Relaxed structures: InP/In0.5Al0.25Ga0.25As0.625P0.375 on InAs0.25P0.75(001)

Each layer is strained to the substrate's lattice, and an alloy is one quasirandom cell.

Bulk In0.5Al0.25Ga0.25As0.625P0.375, strained in its (001) plane (4 Al, 10 As, 4 Ga, 8 In and 6 P atoms), relaxed in r2SCAN+rVV10:
32
Lattice="8.3934 0 0 0 8.3934 0 0 0 11.2709" pbc="T T T"
Al 4.2 4.264 0.593
In 4.198 8.334 0.634
Al 8.391 4.312 0.656
Ga 8.389 8.262 0.683
As 2.114 4.321 1.966
As 6.28 4.319 1.97
As 2.005 8.287 2.088
As 6.385 8.286 2.092
In 2.059 2.138 3.466
In 6.333 2.137 3.468
Ga 2.124 6.271 3.479
Ga 6.269 6.269 3.483
P 4.195 6.304 4.735
As 0.001 6.197 4.837
As 4.196 2.07 4.964
As 8.392 2.182 5.084
In 4.192 4.304 6.318
Al 0.003 4.268 6.364
In 0.002 8.304 6.438
In 4.196 8.26 6.391
As 2.002 4.329 7.785
As 6.388 4.32 7.774
P 2.115 8.271 7.892
P 6.281 8.268 7.885
In 2.106 2.093 9.203
In 6.287 2.088 9.203
Al 2.081 6.316 9.24
Ga 6.32 6.308 9.231
P 4.2 6.201 10.447
P 0.001 6.303 10.543
P 4.197 2.2 10.655
As -0.001 2.081 10.771

A superlattice of the two layers (6 Al, 17 As, 7 Ga, 35 In and 31 P atoms), relaxed in r2SCAN:
96
Lattice="8.3934 0 0 0 8.3934 0 0 0 34.4105" pbc="T T T"
In 4.196 4.271 0.694
In 0 8.346 0.723
In 4.197 8.322 0.684
In 0 4.252 0.774
P 2.119 4.227 2.189
P 6.274 4.227 2.189
P 2.11 8.367 2.168
P 6.284 8.367 2.168
In 2.111 2.095 3.609
In 6.282 2.095 3.608
In 2.104 6.302 3.668
In 6.289 6.302 3.668
P 0 2.099 5.065
P 4.197 2.098 5.088
P 0 6.298 5.112
P 4.197 6.3 5.124
In 0 0.013 6.551
In 4.197 0.011 6.561
In 0 4.188 6.551
In 4.197 4.19 6.56
P 2.097 0.005 8.012
P 6.296 0.005 8.012
P 2.096 4.195 8.017
P 6.296 4.195 8.017
In 2.1 2.096 9.473
In 6.292 2.096 9.473
In 2.1 6.3 9.473
In 6.292 6.3 9.473
P 0 2.087 10.921
P 4.196 2.094 10.934
P 0 6.307 10.93
P 4.196 6.3 10.945
In 0 0.006 12.403
In 4.196 0.008 12.409
In 0 4.191 12.356
In 4.196 4.189 12.394
P 2.078 4.18 13.827
P 6.315 4.18 13.826
P 2.095 0.014 13.873
P 6.297 0.014 13.873
In 2.07 2.116 15.337
In 6.323 2.117 15.337
In 2.08 6.274 15.277
In 6.312 6.274 15.277
P 4.196 6.193 16.7
P 4.196 2.199 16.768
P -0.001 6.281 16.774
P -0.001 2.092 16.868
Al 4.196 4.224 18.037
Al 0 4.228 18.059
Ga 8.392 8.331 18.068
In 4.196 8.367 18.073
As 2.104 4.283 19.388
As 6.289 4.283 19.388
As 1.993 8.304 19.5
As 6.399 8.303 19.501
In 2.055 2.129 20.912
In 6.336 2.129 20.911
Ga 2.111 6.263 20.871
Ga 6.281 6.263 20.873
P 4.195 6.303 22.126
As 0 6.194 22.248
As 4.197 2.065 22.397
As 8.391 2.176 22.524
In 4.193 4.311 23.729
Al 0.003 4.269 23.783
In 4.197 8.249 23.809
In 0.002 8.293 23.863
As 2.002 4.332 25.199
As 6.388 4.324 25.191
P 2.116 8.269 25.312
P 6.28 8.267 25.307
In 2.104 2.096 26.624
In 6.291 2.092 26.624
Al 2.08 6.315 26.657
Ga 6.322 6.307 26.652
P 4.199 6.196 27.854
P 0.003 6.304 27.963
P 4.197 2.207 28.073
As 0 2.084 28.204
Al 4.2 4.273 29.284
In 4.198 8.329 29.304
Al 8.392 4.324 29.357
Ga 8.391 8.255 29.388
As 2.119 4.341 30.663
As 6.276 4.339 30.666
As 2.025 8.275 30.777
As 6.367 8.275 30.779
In 2.078 2.141 32.126
In 6.316 2.14 32.128
Ga 2.148 6.277 32.204
Ga 6.246 6.276 32.205
As 0 6.272 33.521
P 4.197 6.292 33.513
As 4.196 2.105 33.642
As 0.001 2.125 33.689
